Relaxed structures from a DFT study of a C dangling bond (backed by three Si) near the interface of SiO2 on the polar faces of 4H-SiC (model 4)

They can include metastable forms and reference structures, such as a clean host or a free molecule. Learned potentials proposed many of the starting structures, and made any amorphous part.

A periodic cell (C92H7O62Si118, charge -1), relaxed in r2SCAN:
279
Lattice="11.0972 0 0 -0.4268 11.089 0 -0.2095 -0.4619 25.8273" pbc="T T T"
C 8.885 4.12 0.648
C 10.215 9.215 0.558
C 1.646 0.391 0.718
C 9.74 1.123 0.724
C 6.712 1.918 0.695
C 0.765 3.33 0.715
C 7.176 9.964 0.689
C 4.181 10.662 0.745
C 3.769 2.575 0.832
C 5.919 4.726 0.806
C 2.948 5.539 0.777
C -0.045 6.281 0.767
C 8.043 7.037 0.796
C 5.075 7.76 0.829
C 2.184 8.562 0.768
Si 6.312 0.144 1.256
Si 0.354 1.607 1.346
Si 8.45 2.372 1.3
Si 10.594 4.572 1.341
Si 4.662 6.08 1.306
Si 1.687 6.792 1.301
Si 9.762 7.521 1.31
Si 0.812 9.743 1.317
Si 8.914 10.455 1.256
Si 3.357 0.836 1.373
Si 2.488 3.828 1.354
Si 7.622 5.314 1.369
Si 6.715 8.227 1.356
Si 5.444 3.071 1.513
Si 3.887 8.929 1.492
C 6.351 0.128 3.201
C 0.365 1.602 3.238
C 8.473 2.352 3.216
C 10.605 4.56 3.239
C 1.667 6.793 3.223
C 9.771 7.526 3.222
C 0.794 9.729 3.223
C 8.915 10.466 3.185
C 3.356 0.85 3.268
C 5.48 3.061 3.35
C 2.492 3.815 3.257
C 7.627 5.298 3.265
C 4.656 6.006 3.259
C 6.798 8.264 3.274
C 3.799 8.997 3.35
Si 9.752 1.105 3.837
Si -0.046 6.296 3.843
Si 10.185 9.242 3.847
Si 7.206 9.981 3.844
Si 1.646 0.364 3.863
Si 6.779 1.832 3.88
Si 3.762 2.576 3.905
Si 0.787 3.328 3.865
Si 8.903 4.067 3.869
Si 5.92 4.806 3.902
Si 2.945 5.546 3.855
Si 8.063 7.035 3.869
Si 5.089 7.744 3.874
Si 2.083 8.504 3.878
Si 4.227 10.721 3.888
C 9.754 1.106 5.745
C -0.056 6.285 5.745
C 10.184 9.245 5.747
C 1.648 0.367 5.759
C 6.783 1.84 5.777
C 3.778 2.58 5.785
C 0.789 3.323 5.757
C 8.909 4.058 5.764
C 5.93 4.801 5.787
C 2.931 5.545 5.754
C 8.06 7.02 5.767
C 5.077 7.756 5.777
C 2.072 8.503 5.769
C 7.204 9.99 5.754
C 4.226 10.728 5.779
Si 8.056 0.611 6.402
Si 5.073 1.353 6.409
Si 2.069 2.097 6.391
Si 10.184 2.826 6.393
Si 7.207 3.567 6.405
Si 4.214 4.312 6.386
Si 1.224 5.051 6.372
Si 9.336 5.786 6.383
Si 6.348 6.528 6.4
Si 3.364 7.269 6.383
Si 0.366 8.01 6.383
Si 8.477 8.751 6.381
Si 5.501 9.486 6.396
Si 2.511 10.229 6.388
Si 10.609 10.968 6.38
C -0.058 -0.114 8.281
C 8.056 0.613 8.307
C 5.075 1.35 8.31
C 2.074 2.105 8.284
C 10.185 2.824 8.304
C 7.21 3.566 8.31
C 4.217 4.305 8.273
C 1.223 5.048 8.265
C 9.331 5.782 8.282
C 6.338 6.525 8.294
C 3.36 7.267 8.281
C 0.364 8.011 8.285
C 8.475 8.751 8.283
C 5.5 9.489 8.307
C 2.511 10.232 8.287
Si 1.656 0.383 8.893
Si 9.755 1.099 8.938
Si 6.78 1.845 8.941
Si 3.788 2.585 8.896
Si 0.793 3.336 8.915
Si 8.918 4.062 8.933
Si 5.918 4.795 8.909
Si 2.936 5.531 8.879
Si -0.056 6.273 8.887
Si 8.043 7.018 8.891
Si 5.062 7.765 8.917
Si 2.083 8.502 8.893
Si 10.18 9.254 8.896
Si 7.208 9.982 8.935
Si 4.216 10.713 8.936
C 1.662 0.395 10.768
C 6.78 1.846 10.844
C 3.792 2.578 10.773
C 0.792 3.343 10.818
C 8.922 4.066 10.845
C 5.911 4.788 10.798
C 2.939 5.516 10.752
C -0.051 6.272 10.765
C 8.038 7.016 10.767
C 5.058 7.766 10.819
C 2.082 8.498 10.777
C 10.186 9.259 10.781
C 7.209 9.983 10.845
C 4.213 10.707 10.85
C 9.749 1.095 10.851
Si 9.762 7.515 11.335
Si 3.367 0.882 11.436
Si 0.368 1.609 11.417
Si 5.471 3.062 11.447
Si 2.524 3.79 11.417
Si 7.612 5.29 11.419
Si 4.626 6.029 11.398
Si 1.668 6.752 11.358
Si 6.776 8.254 11.435
Si 0.811 9.758 11.364
Si 6.353 0.122 11.485
Si 8.485 2.347 11.493
Si 10.627 4.585 11.496
Si 3.762 8.978 11.483
Si 8.914 10.449 11.519
C 1.702 6.699 13.204
C 9.755 7.512 13.155
C 0.851 9.805 13.21
C 0.353 1.615 13.278
C 2.636 3.671 13.322
C 7.574 5.277 13.305
C 4.606 6.031 13.272
C 6.783 8.246 13.33
C 6.35 0.123 13.389
C 3.403 1.032 13.358
C 8.467 2.36 13.421
C 5.317 3.015 13.368
C 10.654 4.609 13.51
C 3.74 8.978 13.465
C 8.922 10.418 13.557
C 3.78 2.579 13.791
Si 8.103 7.017 13.829
Si 1.671 0.423 13.877
Si 5.818 4.776 13.9
Si 2.937 5.464 13.88
Si 0.007 6.481 13.945
Si 5.092 7.709 13.937
Si 1.907 8.429 13.938
Si 9.782 1.112 14.011
Si 6.734 1.862 14.015
Si 0.865 3.288 13.971
Si 8.867 4.114 14.028
Si 10.353 9.108 13.95
Si 4.19 10.758 13.98
Si 7.136 9.94 14.073
H 3.763 2.594 14.884
C 0.386 8.016 15.163
O 8.43 6.977 15.445
O 1.498 0.449 15.527
O 5.651 4.894 15.532
O 2.816 5.435 15.513
O 10.056 1.22 15.646
O 6.922 1.916 15.647
O 0.891 3.024 15.618
O 5.364 7.498 15.556
O 4.239 10.676 15.625
O 8.602 4.345 15.655
O 6.752 9.86 15.702
Si 0.471 1.544 16.186
H 0.389 8.071 16.245
Si 8.45 5.741 16.499
Si 5.601 6.2 16.515
Si 5.434 10.209 16.626
Si 2.887 5.495 17.124
Si 6.711 1.846 17.245
O 7.036 6.015 17.304
O 9.776 5.736 17.41
O 1.433 6.102 17.53
O 4.296 6.262 17.481
O 6.233 0.355 17.587
O 5.506 2.863 17.577
O 0.57 1.462 17.773
O 4.85 9.187 17.764
O 3.179 4.106 17.904
O 8.005 2.023 18.217
Si -0.031 6.207 18.244
O -0.366 7.761 18.58
Si 4.455 3.429 18.661
O 10.49 10.381 19.136
Si 0.233 0.872 19.237
Si 4.57 9.61 19.322
O 3.926 -0.272 19.469
O 3.738 2.276 19.485
O 0.048 5.23 19.552
Si -0.029 8.951 19.626
O 5.382 4.311 19.677
O 1.575 9.003 19.749
O 10.106 1.773 19.815
Si 8.484 1.96 19.786
O 5.953 9.982 20.008
O 1.579 0.931 20.135
Si 3.199 0.964 20.207
O 2.244 6.465 20.222
O 4.016 8.354 20.189
O 7.911 3.372 20.385
Si 2.515 8.017 20.626
O 7.94 0.748 20.727
Si 1.085 5.449 20.762
Si 6.431 3.886 20.859
O 8.254 9.268 20.927
O 10.572 8.492 21.096
Si 7.056 10.327 21.1
O 1.816 4.15 21.4
O 5.795 2.588 21.577
O 8.579 6.746 21.731
O 3.643 1.08 21.769
Si 9.147 8.259 21.81
O 6.544 5.137 21.868
O 0.39 6.174 22.028
O 2.125 8.21 22.199
Si 4.576 2.158 22.529
O 6.555 10.05 22.611
Si 7.486 6.103 22.757
O 3.795 3.514 22.945
Si 2.448 4.37 22.904
Si 1.379 7.022 23.038
O 2.606 5.951 23.291
O 6.637 7.374 23.364
O 9.183 8.579 23.409
Si 6.219 8.925 23.757
O 5.216 1.541 23.885
O 8.241 5.164 23.883
O 4.612 9.049 23.9
O 7.664 2.538 24.048
O 0.997 1.425 24.117
O 10.125 3.25 24.096
O 1.474 3.917 24.079
O -0.008 10.054 24.075
O 2.982 -0.343 24.157
O 0.301 7.451 24.165
Si 10.372 8.684 24.524
Si 8.655 3.725 24.585
Si 1.486 -0.004 24.69
Si 0.475 2.839 24.7
Si 6.281 2.273 24.869
Si 3.471 9.6 24.888
O 7.021 9.479 25.055
O 5.761 3.834 25.212
O 2.392 8.356 25.192
H 9.536 0.672 25.451
H 2.764 5.094 25.514
H -0.26 5.8 25.5
H 7.788 6.574 25.533
H 3.627 2.125 25.566

A periodic cell (C92H7O62Si118, net moment 1 μB), relaxed in r2SCAN:
279
Lattice="11.0972 0 0 -0.4268 11.089 0 -0.2095 -0.4619 25.8273" pbc="T T T"
C 8.885 4.118 0.639
C 10.214 9.215 0.551
C 1.648 0.392 0.709
C 9.74 1.124 0.716
C 6.713 1.914 0.688
C 0.763 3.327 0.707
C 7.182 9.969 0.675
C 4.18 10.665 0.746
C 3.769 2.575 0.826
C 5.923 4.715 0.795
C 2.938 5.533 0.767
C -0.042 6.279 0.759
C 8.05 7.032 0.78
C 2.181 8.555 0.775
C 5.071 7.748 0.97
Si 6.316 0.15 1.257
Si 0.353 1.607 1.342
Si 8.452 2.371 1.296
Si 10.594 4.568 1.337
Si 4.639 6 1.33
Si 1.679 6.787 1.311
Si 9.773 7.521 1.304
Si 0.804 9.746 1.308
Si 8.924 10.461 1.256
Si 3.35 0.843 1.375
Si 2.478 3.816 1.352
Si 7.628 5.306 1.363
Si 6.787 8.247 1.373
Si 5.446 3.057 1.511
Si 3.828 8.986 1.532
C 6.351 0.13 3.197
C 0.366 1.601 3.232
C 8.473 2.351 3.21
C 10.604 4.559 3.232
C 1.663 6.792 3.223
C 9.768 7.526 3.214
C 0.795 9.728 3.214
C 8.915 10.465 3.181
C 3.356 0.851 3.265
C 5.479 3.063 3.345
C 2.491 3.816 3.252
C 7.627 5.297 3.256
C 4.655 6.018 3.256
C 6.786 8.263 3.27
C 3.803 8.998 3.367
Si 9.753 1.107 3.839
Si -0.052 6.292 3.847
Si 10.185 9.241 3.848
Si 7.207 9.992 3.848
Si 1.644 0.365 3.865
Si 6.782 1.836 3.884
Si 3.761 2.578 3.909
Si 0.785 3.327 3.867
Si 8.905 4.064 3.87
Si 5.928 4.801 3.904
Si 2.932 5.544 3.861
Si 8.067 7.026 3.871
Si 5.087 7.748 3.904
Si 2.072 8.502 3.889
Si 4.23 10.735 3.901
C 9.753 1.106 5.741
C 2.933 5.546 5.75
C -0.057 6.286 5.741
C 10.184 9.245 5.742
C 7.203 9.988 5.748
C 1.647 0.368 5.755
C 6.782 1.841 5.773
C 3.777 2.581 5.782
C 0.788 3.324 5.753
C 8.907 4.059 5.759
C 5.927 4.803 5.78
C 8.058 7.022 5.76
C 5.077 7.757 5.782
C 2.071 8.505 5.769
C 4.225 10.729 5.78
Si 8.057 0.613 6.404
Si 5.072 1.356 6.415
Si 2.067 2.097 6.394
Si 10.183 2.827 6.395
Si 7.207 3.567 6.407
Si 4.212 4.311 6.39
Si 1.221 5.05 6.375
Si 9.335 5.785 6.385
Si 6.349 6.527 6.407
Si 3.36 7.269 6.391
Si 0.363 8.011 6.388
Si 8.478 8.752 6.384
Si 5.502 9.49 6.405
Si 2.509 10.232 6.394
Si 10.608 10.969 6.383
C -0.059 -0.113 8.278
C 8.054 0.614 8.303
C 5.074 1.351 8.309
C 2.072 2.106 8.281
C 10.184 2.825 8.301
C 7.208 3.567 8.306
C 4.216 4.306 8.271
C 1.222 5.049 8.261
C 9.33 5.784 8.278
C 6.338 6.526 8.293
C 3.359 7.268 8.279
C 0.363 8.012 8.282
C 8.474 8.751 8.28
C 5.5 9.49 8.306
C 2.51 10.233 8.285
Si 1.655 0.384 8.896
Si 9.754 1.099 8.94
Si 6.779 1.846 8.944
Si 3.787 2.586 8.899
Si 0.792 3.337 8.918
Si 8.917 4.063 8.936
Si 5.916 4.796 8.912
Si 2.934 5.532 8.883
Si -0.057 6.274 8.889
Si 8.043 7.019 8.895
Si 5.061 7.765 8.921
Si 2.082 8.503 8.897
Si 10.18 9.255 8.899
Si 7.208 9.982 8.939
Si 4.214 10.714 8.94
C 1.661 0.396 10.767
C 9.747 1.096 10.849
C 6.779 1.847 10.842
C 3.791 2.579 10.771
C 0.791 3.344 10.816
C 8.921 4.067 10.842
C 5.909 4.789 10.796
C 2.937 5.517 10.751
C -0.052 6.273 10.763
C 8.036 7.017 10.765
C 5.056 7.767 10.817
C 2.081 8.499 10.775
C 10.184 9.26 10.779
C 7.209 9.984 10.843
C 4.212 10.708 10.848
Si 9.761 7.516 11.336
Si 3.366 0.884 11.438
Si 0.367 1.61 11.418
Si 5.469 3.062 11.448
Si 2.522 3.791 11.418
Si 7.611 5.291 11.421
Si 4.625 6.029 11.4
Si 1.666 6.753 11.36
Si 6.775 8.255 11.436
Si 0.81 9.759 11.366
Si 6.352 0.123 11.486
Si 8.484 2.348 11.495
Si 10.626 4.586 11.498
Si 3.761 8.979 11.486
Si 8.914 10.45 11.521
C 1.7 6.7 13.203
C 9.754 7.513 13.155
C 0.85 9.806 13.209
C 0.352 1.616 13.276
C 2.634 3.672 13.321
C 7.572 5.278 13.304
C 4.604 6.032 13.271
C 6.781 8.246 13.329
C 6.349 0.125 13.386
C 3.402 1.033 13.357
C 8.465 2.361 13.419
C 5.315 3.015 13.367
C 10.653 4.61 13.508
C 3.739 8.979 13.464
C 8.921 10.419 13.554
C 3.778 2.58 13.789
Si 8.102 7.017 13.83
Si 1.669 0.425 13.878
Si 5.816 4.777 13.901
Si 2.935 5.465 13.88
Si 0.006 6.481 13.945
Si 5.09 7.709 13.939
Si 1.906 8.429 13.938
Si 9.781 1.113 14.011
Si 6.732 1.863 14.015
Si 0.863 3.289 13.971
Si 8.865 4.114 14.028
Si 10.352 9.109 13.95
Si 4.189 10.76 13.979
Si 7.136 9.941 14.071
H 3.761 2.595 14.882
C 0.385 8.017 15.162
O 8.428 6.977 15.444
O 1.496 0.451 15.527
O 5.647 4.893 15.531
O 2.811 5.435 15.513
O 10.054 1.221 15.645
O 6.919 1.919 15.646
O 0.888 3.027 15.616
O 5.362 7.497 15.555
O 4.24 10.681 15.623
O 8.6 4.346 15.654
O 6.753 9.86 15.698
Si 0.469 1.546 16.185
H 0.388 8.073 16.244
Si 8.446 5.741 16.499
Si 5.598 6.199 16.515
Si 5.437 10.21 16.621
Si 2.884 5.492 17.123
Si 6.71 1.846 17.244
O 7.032 6.014 17.304
O 9.77 5.736 17.412
O 1.429 6.097 17.534
O 4.292 6.259 17.482
O 6.24 0.353 17.587
O 5.502 2.859 17.581
O 0.567 1.467 17.773
O 4.85 9.186 17.756
O 3.174 4.103 17.905
O 8.003 2.031 18.218
Si -0.036 6.209 18.24
O -0.363 7.767 18.57
Si 4.451 3.43 18.66
O 10.487 10.385 19.137
Si 0.23 0.877 19.235
Si 4.572 9.611 19.311
O 3.931 -0.269 19.465
O 3.739 2.282 19.5
O 0.035 5.244 19.56
Si -0.025 8.955 19.613
O 5.378 4.314 19.68
O 1.578 9.01 19.746
O 10.105 1.776 19.819
Si 8.484 1.966 19.783
O 5.958 9.975 19.999
O 1.577 0.931 20.134
Si 3.197 0.961 20.202
O 2.241 6.469 20.227
O 4.021 8.357 20.184
O 7.906 3.372 20.394
Si 2.52 8.022 20.617
O 7.937 0.753 20.726
Si 1.078 5.457 20.762
Si 6.425 3.887 20.858
O 8.258 9.272 20.935
O 10.581 8.488 21.086
Si 7.059 10.332 21.083
O 1.81 4.156 21.401
O 5.785 2.598 21.593
O 8.581 6.743 21.72
O 3.638 1.068 21.77
Si 9.157 8.254 21.795
O 6.539 5.138 21.873
O 0.393 6.179 22.041
O 2.142 8.217 22.197
Si 4.561 2.153 22.526
O 6.543 10.052 22.599
Si 7.498 6.095 22.746
Si 2.439 4.374 22.9
O 3.769 3.495 22.969
Si 1.395 7.028 23.029
O 2.62 5.956 23.291
O 6.657 7.366 23.385
O 9.194 8.56 23.401
Si 6.257 8.928 23.741
O 5.202 1.53 23.887
O 8.252 5.158 23.878
O 7.654 2.533 24.043
O 4.655 9 23.973
O 2.977 -0.382 24.147
O 1.046 1.443 24.109
O 10.119 3.214 24.09
O 1.446 3.954 24.08
O -0.028 10.079 24.076
O 0.345 7.485 24.177
Si 10.378 8.689 24.512
Si 8.656 3.714 24.571
Si 1.487 0.002 24.68
Si 0.48 2.843 24.689
Si 6.273 2.265 24.857
Si 3.48 9.597 24.888
O 7.058 9.477 25.047
O 5.75 3.829 25.208
O 2.48 8.295 25.22
H 9.536 0.672 25.443
H 2.747 5.084 25.504
H -0.249 5.802 25.491
H 7.805 6.571 25.516
H 3.624 2.124 25.559

A periodic cell (C92H7O62Si118, charge +1), relaxed in r2SCAN:
279
Lattice="11.0972 0 0 -0.4268 11.089 0 -0.2095 -0.4619 25.8273" pbc="T T T"
C 10.213 9.197 0.549
C 8.884 4.098 0.634
C 1.648 0.373 0.709
C 9.737 1.105 0.712
C 6.711 1.896 0.685
C 0.76 3.308 0.704
C 7.179 9.955 0.664
C 3.768 2.557 0.823
C 5.927 4.692 0.785
C 2.926 5.514 0.764
C -0.045 6.26 0.756
C 8.049 7.012 0.776
C 2.181 8.53 0.789
C 4.18 10.645 0.757
C 5.072 7.717 1.108
Si 6.314 0.137 1.259
Si 0.351 1.588 1.34
Si 8.451 2.353 1.293
Si 10.592 4.548 1.333
Si 4.627 5.947 1.317
Si 1.669 6.768 1.319
Si 9.776 7.505 1.302
Si 0.798 9.73 1.307
Si 8.929 10.444 1.255
Si 3.344 0.828 1.379
Si 2.47 3.792 1.35
Si 7.633 5.283 1.357
Si 6.814 8.234 1.38
Si 5.445 3.032 1.509
Si 3.803 8.99 1.564
C 6.348 0.12 3.198
C 0.363 1.586 3.23
C 8.47 2.336 3.207
C 2.488 3.804 3.249
C 10.602 4.545 3.229
C 7.627 5.282 3.249
C 1.654 6.779 3.226
C 9.763 7.512 3.211
C 0.792 9.714 3.213
C 8.912 10.451 3.179
C 3.353 0.841 3.267
C 5.476 3.052 3.342
C 4.651 6.021 3.264
C 6.774 8.252 3.287
C 3.8 8.988 3.397
Si 9.752 1.094 3.841
Si 1.64 0.352 3.87
Si 6.782 1.826 3.886
Si 3.757 2.567 3.912
Si 0.78 3.311 3.868
Si 8.906 4.046 3.869
Si 5.936 4.783 3.9
Si 2.913 5.53 3.861
Si -0.06 6.276 3.85
Si 8.072 7.003 3.872
Si 5.08 7.743 3.928
Si 2.056 8.488 3.898
Si 10.181 9.228 3.851
Si 7.207 9.993 3.853
Si 4.228 10.736 3.912
C 9.75 1.094 5.739
C 2.933 5.535 5.748
C -0.061 6.274 5.74
C 10.18 9.232 5.742
C 7.199 9.975 5.75
C 1.643 0.355 5.755
C 6.778 1.829 5.772
C 3.773 2.57 5.782
C 0.784 3.311 5.751
C 8.903 4.047 5.756
C 5.921 4.795 5.777
C 8.052 7.012 5.758
C 5.073 7.746 5.794
C 2.067 8.493 5.774
C 4.221 10.719 5.787
Si 8.055 0.604 6.408
Si 5.069 1.348 6.421
Si 2.063 2.085 6.399
Si 10.179 2.813 6.398
Si 7.205 3.554 6.409
Si 4.208 4.298 6.393
Si 1.214 5.036 6.376
Si 9.333 5.771 6.388
Si 6.347 6.515 6.413
Si 3.354 7.258 6.399
Si 0.356 7.999 6.393
Si 8.476 8.742 6.388
Si 5.498 9.481 6.414
Si 2.504 10.222 6.401
Si 10.604 10.957 6.387
C -0.064 -0.125 8.278
C 8.05 0.602 8.303
C 5.069 1.34 8.31
C 2.068 2.094 8.281
C 10.179 2.813 8.3
C 7.203 3.556 8.305
C 4.213 4.294 8.27
C 1.219 5.037 8.26
C 9.325 5.772 8.277
C 6.334 6.513 8.294
C 3.353 7.255 8.282
C 0.359 8.001 8.283
C 8.47 8.739 8.279
C 5.496 9.48 8.31
C 2.506 10.222 8.288
Si 1.65 0.372 8.901
Si 9.751 1.088 8.944
Si 6.775 1.834 8.948
Si 3.782 2.574 8.905
Si 0.788 3.324 8.921
Si 8.913 4.051 8.939
Si 5.912 4.783 8.918
Si 2.93 5.519 8.888
Si -0.061 6.263 8.891
Si 8.04 7.008 8.899
Si 5.057 7.754 8.927
Si 2.076 8.492 8.903
Si 10.175 9.245 8.903
Si 7.205 9.971 8.945
Si 4.21 10.703 8.947
C 1.656 0.384 10.768
C 9.743 1.083 10.849
C 6.775 1.835 10.842
C 3.786 2.567 10.773
C 0.786 3.332 10.816
C 8.916 4.056 10.842
C 5.905 4.776 10.797
C 2.933 5.504 10.752
C -0.057 6.26 10.762
C 8.032 7.004 10.765
C 5.052 7.755 10.818
C 2.077 8.486 10.777
C 10.18 9.248 10.779
C 7.205 9.971 10.845
C 4.208 10.696 10.851
Si 9.756 7.504 11.339
Si 3.361 0.872 11.443
Si 0.363 1.599 11.422
Si 2.518 3.778 11.423
Si 7.606 5.279 11.424
Si 4.62 6.017 11.405
Si 1.662 6.741 11.364
Si 6.771 8.243 11.441
Si 0.806 9.747 11.37
Si 6.348 0.111 11.49
Si 8.48 2.336 11.499
Si 5.465 3.05 11.453
Si 10.622 4.574 11.503
Si 3.756 8.967 11.492
Si 8.91 10.438 11.527
C 1.697 6.686 13.204
C 9.75 7.5 13.155
C 0.847 9.793 13.212
C 0.348 1.603 13.277
C 2.631 3.658 13.322
C 7.567 5.264 13.305
C 4.6 6.018 13.273
C 6.778 8.233 13.33
C 6.346 0.112 13.387
C 3.399 1.021 13.359
C 8.462 2.348 13.419
C 5.311 3.002 13.369
C 10.649 4.597 13.508
C 3.736 8.966 13.465
C 8.917 10.406 13.553
C 3.775 2.566 13.791
Si 8.098 7.003 13.835
Si 1.665 0.411 13.883
Si 5.813 4.763 13.907
Si 2.932 5.45 13.886
Si 0.002 6.467 13.949
Si 5.087 7.695 13.944
Si 1.902 8.415 13.942
Si 9.777 1.1 14.015
Si 6.729 1.849 14.021
Si 0.859 3.275 13.976
Si 8.861 4.101 14.033
Si 10.35 9.094 13.954
Si 4.186 10.746 13.985
Si 7.133 9.927 14.075
H 3.758 2.581 14.885
C 0.381 8.002 15.165
O 8.426 6.962 15.446
O 1.491 0.438 15.529
O 5.642 4.879 15.534
O 2.806 5.419 15.516
O 10.05 1.207 15.647
O 6.918 1.903 15.649
O 0.884 3.013 15.618
O 5.359 7.482 15.558
O 4.239 10.668 15.626
O 8.593 4.331 15.654
O 6.751 9.845 15.698
Si 0.465 1.533 16.191
H 0.384 8.057 16.246
Si 8.441 5.725 16.503
Si 5.593 6.184 16.521
Si 5.436 10.195 16.625
Si 2.879 5.473 17.128
Si 6.708 1.831 17.249
O 7.028 6 17.307
O 9.767 5.718 17.412
O 1.425 6.077 17.539
O 4.287 6.244 17.484
O 6.241 0.336 17.591
O 5.499 2.842 17.583
O 0.563 1.454 17.778
O 4.849 9.168 17.755
O 3.171 4.084 17.909
O 8.002 2.018 18.222
Si -0.041 6.191 18.242
O -0.366 7.75 18.568
Si 4.448 3.411 18.663
O 10.484 10.368 19.138
Si 0.227 0.859 19.238
Si 4.572 9.589 19.31
O 3.934 -0.29 19.47
O 3.739 2.263 19.507
O 0.023 5.23 19.566
Si -0.023 8.939 19.608
O 5.375 4.294 19.684
O 1.579 8.992 19.743
O 10.103 1.758 19.827
Si 8.483 1.951 19.785
O 5.96 9.947 20
O 1.575 0.91 20.136
Si 3.194 0.94 20.201
O 2.234 6.45 20.235
O 4.022 8.333 20.183
O 7.905 3.355 20.402
Si 2.52 8.004 20.613
O 7.931 0.737 20.729
Si 1.068 5.439 20.764
Si 6.422 3.866 20.859
O 8.261 9.258 20.945
O -0.511 8.467 21.084
Si 7.059 10.315 21.079
O 1.8 4.138 21.405
O 5.784 2.58 21.602
O 8.581 6.721 21.713
O 3.632 1.044 21.773
Si 9.163 8.231 21.787
O 6.537 5.115 21.882
O 0.389 6.161 22.051
O 2.149 8.201 22.198
Si 4.553 2.132 22.522
O 6.538 10.033 22.6
Si 7.504 6.071 22.74
Si 2.437 4.357 22.898
O 3.763 3.473 22.975
Si 1.401 7.011 23.023
O 2.624 5.937 23.295
O 6.671 7.342 23.399
O 9.201 8.527 23.399
Si 6.276 8.906 23.735
O 5.192 1.506 23.89
O 8.258 5.138 23.881
O 7.65 2.513 24.043
O 4.681 8.957 24.018
O 1.069 1.428 24.11
O 10.119 3.181 24.088
O 1.446 3.944 24.087
O -0.037 10.07 24.08
O 2.978 -0.427 24.154
O 0.373 7.482 24.189
Si 10.383 8.671 24.503
Si 8.659 3.691 24.561
Si 1.49 -0.018 24.676
Si 0.485 2.824 24.681
Si 6.268 2.242 24.847
Si 3.489 9.567 24.896
O 7.081 9.458 25.048
O 5.74 3.807 25.206
O 2.525 8.243 25.25
H 9.534 0.652 25.439
H 2.729 5.069 25.5
H -0.245 5.788 25.488
H 7.805 6.559 25.512
H 3.62 2.105 25.557
